Relaxed structures: Pm-3m FeRh(100) on Fm-3m TiN(100)

5 cells of FeRh(100) on 5 of TiN(100), with [01-2] along [01-3]; the film is strained by +0.3% and +0.3% in the plane and −0.3% along its normal. The learned potential PET-MAD placed the film on the substrate, for up to three pairs of terminations. DFT then relaxed up to 6 Å on each side of the interface, with the rest of the substrate held and the rest of the film rigid, and the same atoms of each slab alone.

The interface (20 Fe, 30 N, 20 Rh and 30 Ti atoms), relaxed in r2SCAN+rVV10:
100
Lattice="2.9929 5.9858 0 -5.9858 2.9929 0 0 0 38.4" pbc="T T F"
N -5.984 2.993 7.668
N -2.991 2.993 7.668
N 0.001 2.993 7.668
N -2.991 5.985 7.668
N 0.001 5.985 7.668
Ti -1.496 1.494 7.85
Ti -4.489 4.487 7.85
Ti -1.496 4.487 7.85
Ti 1.497 4.487 7.85
Ti -1.496 7.48 7.85
N -1.497 1.495 9.831
N -4.49 4.488 9.831
N -1.497 4.488 9.831
N 1.496 4.488 9.831
N -1.497 7.481 9.831
Ti -2.995 2.991 9.851
Ti -0.002 2.991 9.851
Ti -2.995 5.984 9.851
Ti -0.002 5.984 9.851
Ti 2.991 5.984 9.851
Ti -1.499 1.496 11.931
Ti -4.492 4.489 11.931
Ti -1.499 4.489 11.931
Ti 1.494 4.489 11.931
Ti -1.499 7.482 11.931
N -2.993 2.992 11.961
N 0 2.992 11.961
N -2.993 5.984 11.961
N 0 5.985 11.961
N 2.992 5.984 11.961
N -1.499 1.498 14.032
N -4.491 4.488 14.048
N -1.499 4.486 14.048
N 1.495 4.488 14.049
N -1.497 7.481 14.047
Ti -3.001 2.995 14.073
Ti 0.007 2.997 14.075
Ti -2.989 5.987 14.069
Ti -0.007 5.984 14.065
Ti 2.987 5.976 14.067
Ti -1.482 1.491 16.159
N -2.999 2.992 16.185
N -0.004 2.995 16.192
Ti -4.504 4.503 16.176
Ti -1.51 4.48 16.171
Ti 1.499 4.485 16.17
N -2.999 5.981 16.194
N -0.001 5.984 16.161
N 2.991 5.986 16.174
Ti -1.504 7.477 16.161
N -1.505 1.504 18.209
Ti -2.996 2.999 18.217
Ti 0.035 2.996 18.239
Ti -0.022 6.004 18.197
Ti 2.972 5.955 18.223
N -4.53 4.476 18.323
N -1.494 4.461 18.299
N 1.483 4.523 18.348
Ti -2.974 5.965 18.295
N -1.479 7.485 18.307
Fe -1.614 4.066 20.291
Fe 1.203 5.356 20.35
Fe -1.17 7.412 20.287
Fe 0.394 1.315 20.371
Fe -3.244 5.962 20.768
Rh -1.739 1.481 21.871
Rh 0.559 3.329 21.935
Rh -3.555 3.796 21.94
Rh -2.902 8.148 22.006
Rh -1.045 5.692 22.067
Fe 0.338 1.25 23.406
Fe -1.481 3.57 23.407
Fe 1.004 5.413 23.427
Fe -3.241 5.976 23.39
Fe -0.816 7.781 23.438
Rh -1.736 1.509 24.936
Rh 0.65 3.31 24.915
Rh -3.543 3.903 24.927
Rh -1.134 5.686 24.942
Rh -2.926 8.093 24.929
Fe 0.357 1.207 26.418
Fe -1.439 3.601 26.418
Fe 0.955 5.397 26.418
Fe -3.235 5.995 26.418
Fe -0.84 7.791 26.418
Rh -1.738 1.506 27.905
Rh 0.656 3.302 27.905
Rh -3.534 3.9 27.905
Rh -1.14 5.696 27.905
Rh -2.936 8.091 27.905
Fe 0.357 1.207 29.393
Fe -1.439 3.601 29.393
Fe 0.955 5.397 29.393
Fe -3.235 5.995 29.393
Fe -0.84 7.791 29.393
Rh -1.738 1.506 30.88
Rh 0.656 3.302 30.88
Rh -3.534 3.9 30.88
Rh -1.14 5.696 30.88
Rh -2.936 8.091 30.88

The strained slab of Pm-3m FeRh(100) alone (20 Fe and 20 Rh atoms), relaxed in r2SCAN+rVV10:
40
Lattice="2.9929 5.9858 0 -5.9858 2.9929 0 0 0 24" pbc="T T F"
Fe -0.214 0.785 6.788
Fe 0.486 5.054 6.828
Fe -4.029 5.81 6.834
Fe -1.42 7.68 6.841
Fe -2.143 3.184 6.859
Rh -1.768 5.417 8.211
Rh -2.34 1.173 8.273
Rh -0.018 2.991 8.274
Rh -4.161 3.676 8.289
Rh -3.529 7.811 8.292
Fe -1.434 7.494 9.749
Fe -0.269 0.921 9.788
Fe -2.08 3.327 9.761
Fe 0.308 5.082 9.752
Fe -3.846 5.728 9.772
Rh -2.363 1.213 11.247
Rh 0.027 3.016 11.247
Rh -4.155 3.615 11.246
Rh -1.762 5.412 11.246
Rh -3.557 7.802 11.246
Fe -0.266 0.919 12.744
Fe -2.062 3.313 12.744
Fe 0.332 5.109 12.744
Fe -3.858 5.708 12.744
Fe -1.464 7.504 12.744
Rh -2.361 1.218 14.231
Rh 0.033 3.014 14.231
Rh -4.157 3.613 14.231
Rh -1.763 5.408 14.231
Rh -3.559 7.803 14.231
Fe -0.266 0.919 15.719
Fe -2.062 3.313 15.719
Fe 0.332 5.109 15.719
Fe -3.858 5.708 15.719
Fe -1.464 7.504 15.719
Rh -2.361 1.218 17.206
Rh 0.033 3.014 17.206
Rh -4.157 3.613 17.206
Rh -1.763 5.408 17.206
Rh -3.559 7.803 17.206

The interface (20 Fe, 30 N, 20 Rh and 30 Ti atoms), relaxed in r2SCAN+rVV10:
100
Lattice="2.9929 5.9858 0 -5.9858 2.9929 0 0 0 38.4" pbc="T T F"
N -5.984 2.993 7.531
N -2.991 2.993 7.531
N 0.001 2.993 7.531
N -2.991 5.985 7.531
N 0.001 5.985 7.531
Ti -1.496 1.494 7.713
Ti -4.489 4.487 7.713
Ti -1.496 4.487 7.713
Ti 1.497 4.487 7.713
Ti -1.496 7.48 7.713
N -1.497 1.495 9.694
Ti -2.995 2.991 9.714
Ti -0.002 2.991 9.714
N -4.49 4.488 9.694
N -1.497 4.488 9.694
N 1.496 4.488 9.694
Ti -2.995 5.984 9.714
Ti -0.002 5.984 9.714
Ti 2.991 5.984 9.714
N -1.497 7.481 9.694
Ti -1.499 1.496 11.794
N -2.993 2.992 11.824
N 0 2.992 11.824
Ti -4.492 4.489 11.794
Ti -1.499 4.489 11.794
Ti 1.494 4.489 11.794
N -2.993 5.984 11.824
N 0 5.985 11.824
N 2.992 5.984 11.824
Ti -1.499 7.482 11.794
Ti 0.001 0.007 13.934
N -1.498 1.499 13.914
Ti -2.992 2.99 13.933
Ti -0.006 2.995 13.932
N -4.492 4.489 13.915
N -1.5 4.487 13.915
N 1.492 4.491 13.896
Ti -2.998 5.978 13.935
Ti -0.003 5.986 13.934
N -1.496 7.481 13.899
Ti -1.494 1.49 16.006
Ti -4.491 4.491 16.023
Ti -1.503 4.499 16.008
Ti 1.513 4.475 16.023
N -0.003 5.987 16.045
Ti -1.522 7.495 16.025
N -0.001 0.006 16.086
N -2.995 2.994 16.065
N -0.004 2.992 16.066
N -2.996 5.981 16.09
N 1.469 4.507 18.038
Ti 0.003 5.986 18.097
N -1.48 7.47 18.061
N -1.504 1.484 18.173
Ti -5.964 3.006 18.176
Ti -2.991 2.956 18.162
Ti -0.012 3.029 18.166
N -4.492 4.491 18.179
N -1.491 4.505 18.178
Ti -3.021 5.974 18.181
Rh -1.695 1.017 20.294
Rh -1.227 4.99 20.298
Rh -2.934 7.491 20.402
Rh 0.717 2.666 20.487
Rh -3.623 3.347 20.499
Fe 0.941 4.84 21.7
Fe -0.847 7.154 21.713
Fe 0.291 0.609 21.829
Fe -1.453 3.005 21.784
Fe -3.202 5.408 21.835
Rh -1.769 0.917 23.293
Rh 0.645 2.72 23.338
Rh -3.55 3.291 23.34
Rh -1.133 5.098 23.295
Rh -2.949 7.497 23.318
Fe -1.453 3.008 24.785
Fe -5.649 3.609 24.782
Fe 0.945 4.811 24.784
Fe -3.241 5.399 24.781
Fe -0.858 7.19 24.783
Rh -1.752 0.913 26.284
Rh 0.642 2.709 26.284
Rh -3.548 3.307 26.284
Rh -1.153 5.103 26.284
Rh -2.949 7.497 26.284
Fe -1.453 3.008 27.772
Fe -5.643 3.606 27.772
Fe 0.942 4.804 27.772
Fe -3.248 5.402 27.772
Fe -0.854 7.198 27.772
Rh -1.752 0.913 29.259
Rh 0.642 2.709 29.259
Rh -3.548 3.307 29.259
Rh -1.153 5.103 29.259
Rh -2.949 7.497 29.259
Fe -1.453 3.008 30.747
Fe -5.643 3.606 30.747
Fe 0.942 4.804 30.747
Fe -3.248 5.402 30.747
Fe -0.854 7.198 30.747

The strained slab of Pm-3m FeRh(100) alone (20 Fe and 20 Rh atoms), relaxed in r2SCAN+rVV10:
40
Lattice="2.9929 5.9858 0 -5.9858 2.9929 0 0 0 24" pbc="T T F"
Rh -1.759 0.938 6.906
Rh 0.635 2.734 6.906
Rh -3.555 3.332 6.906
Rh -1.161 5.128 6.906
Rh -2.957 7.522 6.906
Fe -1.46 3.033 8.199
Fe -5.65 3.632 8.199
Fe 0.934 4.829 8.199
Fe -3.256 5.427 8.199
Fe -0.862 7.223 8.199
Rh -1.76 0.938 9.78
Rh 0.635 2.734 9.78
Rh -3.555 3.332 9.78
Rh -1.161 5.128 9.78
Rh -2.957 7.522 9.78
Fe -1.46 3.033 11.231
Fe -5.65 3.632 11.231
Fe 0.934 4.829 11.231
Fe -3.256 5.427 11.231
Fe -0.862 7.223 11.231
Rh -1.76 0.938 12.744
Rh 0.635 2.734 12.744
Rh -3.555 3.332 12.744
Rh -1.161 5.128 12.744
Rh -2.957 7.522 12.744
Fe -1.46 3.033 14.231
Fe -5.65 3.631 14.231
Fe 0.934 4.829 14.231
Fe -3.256 5.427 14.231
Fe -0.862 7.223 14.231
Rh -1.76 0.938 15.719
Rh 0.635 2.734 15.719
Rh -3.555 3.332 15.719
Rh -1.161 5.128 15.719
Rh -2.957 7.522 15.719
Fe -1.46 3.033 17.206
Fe -5.65 3.631 17.206
Fe 0.934 4.829 17.206
Fe -3.256 5.427 17.206
Fe -0.862 7.223 17.206
